Relaxed structures: Zn0.0625Mg0.9375S0.625Se0.125Te0.25/InP on InP(110)

Each layer is strained to the substrate's lattice, and an alloy is one quasirandom cell.

Bulk Zn0.0625Mg0.9375S0.625Se0.125Te0.25, strained in its (110) plane (15 Mg, 10 S, 2 Se, 4 Te and 1 Zn atoms), relaxed in r2SCAN+rVV10:
32
Lattice="8.3226 0 0 0 11.77 0 0 0 8.2504" pbc="T T T"
Mg 8.308 0.018 1.027
Mg 4.165 5.587 1.014
S 6.336 10.328 1.012
S 6.32 4.347 1.078
S 2.003 4.357 1.085
Mg 8.311 5.87 1.12
S 2.002 10.379 1.064
Mg 4.188 11.538 1.171
Mg 2.082 2.702 2.929
Mg 6.246 2.783 3.013
S 8.296 7.438 3.044
Te 4.152 7.465 3.025
S 4.189 1.346 3.061
S 8.299 1.392 3.057
Mg 1.864 8.986 3.09
Mg 6.42 8.99 3.091
Mg 4.168 11.585 5.011
Se 6.345 4.333 5.093
Te 1.987 4.369 5.113
Mg 8.198 6.124 5.098
S 1.992 10.384 5.121
Mg 8.317 0.075 5.159
Mg 4.288 5.801 5.156
S 6.334 10.333 5.194
Te 4.198 1.41 7.244
Mg 1.96 9.056 7.22
Zn 6.343 9.061 7.245
S 8.305 1.403 7.254
Mg 6.445 2.99 7.278
Te 4.233 7.506 7.266
Se 8.256 7.48 7.284
Mg 1.904 2.885 7.39

A superlattice of the two layers (32 In, 30 Mg, 32 P, 20 S, 4 Se, 8 Te and 2 Zn atoms), relaxed in r2SCAN:
128
Lattice="8.3226 0 0 0 11.77 0 0 0 33.1461" pbc="T T T"
Mg 4.161 5.625 0.901
S 2.052 4.308 1.041
S 2.05 10.326 1.047
S 6.27 10.321 1.047
Mg 4.168 11.654 1.027
Mg 8.314 11.708 1.025
S 6.271 4.316 1.079
Mg 0 5.784 1.13
Mg 2.076 2.634 2.878
S 4.186 1.319 3.018
Mg 6.246 2.731 2.991
Te 4.17 7.425 2.968
S 8.298 7.409 3.031
S 8.294 1.331 3.053
Mg 1.892 8.927 3.078
Mg 6.416 8.957 3.101
Te 1.985 4.331 5.042
Mg 4.172 11.555 4.956
Se 6.346 4.294 5.056
Mg 4.291 5.756 5.094
Mg 8.195 6.078 5.066
S 1.995 10.353 5.084
Mg 8.307 0.027 5.15
S 6.324 10.298 5.183
Te 4.181 1.382 7.186
S 8.295 1.372 7.227
Mg 6.429 2.951 7.236
Se 8.258 7.443 7.243
Te 4.211 7.451 7.221
Mg 1.952 9.03 7.173
Zn 6.327 9.001 7.216
Mg 1.889 2.862 7.331
Mg 4.161 5.55 9.235
S 6.315 10.285 9.219
Mg 8.292 11.732 9.231
S 1.998 4.318 9.284
S 6.316 4.317 9.274
Mg 8.308 5.834 9.32
S 2 10.34 9.262
Mg 4.177 11.514 9.361
Mg 2.072 2.648 11.122
S 4.189 1.316 11.25
Mg 6.252 2.74 11.19
S 8.303 7.394 11.24
S 8.291 1.343 11.256
Te 4.163 7.399 11.276
Mg 1.882 8.924 11.268
Mg 6.423 8.937 11.279
Mg 4.178 11.538 13.179
Te 1.976 4.306 13.303
Se 6.347 4.27 13.265
Mg 8.191 6.049 13.27
S 1.994 10.362 13.265
Mg 8.304 0.027 13.36
Mg 4.287 5.706 13.399
S 6.328 10.296 13.358
Te 4.187 1.422 15.375
Te 4.221 7.507 15.448
Se 8.24 7.477 15.417
Mg 1.941 9.056 15.357
S 8.302 1.366 15.467
Mg 6.448 2.979 15.478
Zn 6.332 9.092 15.46
Mg 1.888 2.88 15.623
P 6.277 4.43 17.517
P 2.059 10.316 17.526
P 6.281 10.29 17.484
P 2.054 4.45 17.553
In 4.174 5.828 17.712
In 8.316 5.918 17.663
In 4.176 11.676 17.729
In 0 11.763 17.679
In 6.251 3.023 19.637
In 2.082 8.893 19.63
In 6.252 8.875 19.61
P 4.17 1.54 19.674
P 0.003 1.55 19.671
In 2.083 3.026 19.655
P 0.009 7.424 19.689
P 4.164 7.414 19.689
In 0.004 0.046 21.737
P 6.242 4.466 21.744
P 6.242 10.348 21.709
P 2.091 10.351 21.732
In 4.168 0.065 21.756
P 2.091 4.466 21.758
In 0.005 5.929 21.759
In 4.167 5.947 21.768
P 0.003 1.518 23.819
P 4.167 1.523 23.843
In 2.084 2.989 23.832
In 6.248 2.993 23.826
P 0.004 7.411 23.834
P 4.167 7.419 23.836
In 2.084 8.887 23.823
In 6.249 8.888 23.808
In 4.167 0.048 25.92
In 0.003 0.055 25.905
P 2.082 4.462 25.911
P 6.248 4.461 25.913
In 0.003 5.94 25.92
In 4.166 5.931 25.901
P 6.249 10.35 25.904
P 2.081 10.352 25.912
P 0.002 1.51 27.996
P 4.165 1.512 28.006
In 2.082 2.988 27.989
In 6.247 2.991 27.997
P 0.002 7.405 28.008
P 4.165 7.417 27.963
In 2.08 8.883 27.997
In 6.248 8.883 27.992
In 4.165 5.972 30.048
In 0 0.043 30.087
In 4.166 0.055 30.103
P 2.087 4.485 30.056
P 6.24 4.48 30.074
In 0.001 5.957 30.112
P 2.085 10.338 30.098
P 6.242 10.333 30.098
In 2.076 2.895 32.025
In 6.25 2.891 32.054
In 2.076 8.765 32.102
In 6.25 8.758 32.105
P 0.004 1.466 32.188
P 4.161 1.467 32.216
P 4.161 7.323 32.189
P 0.004 7.317 32.265
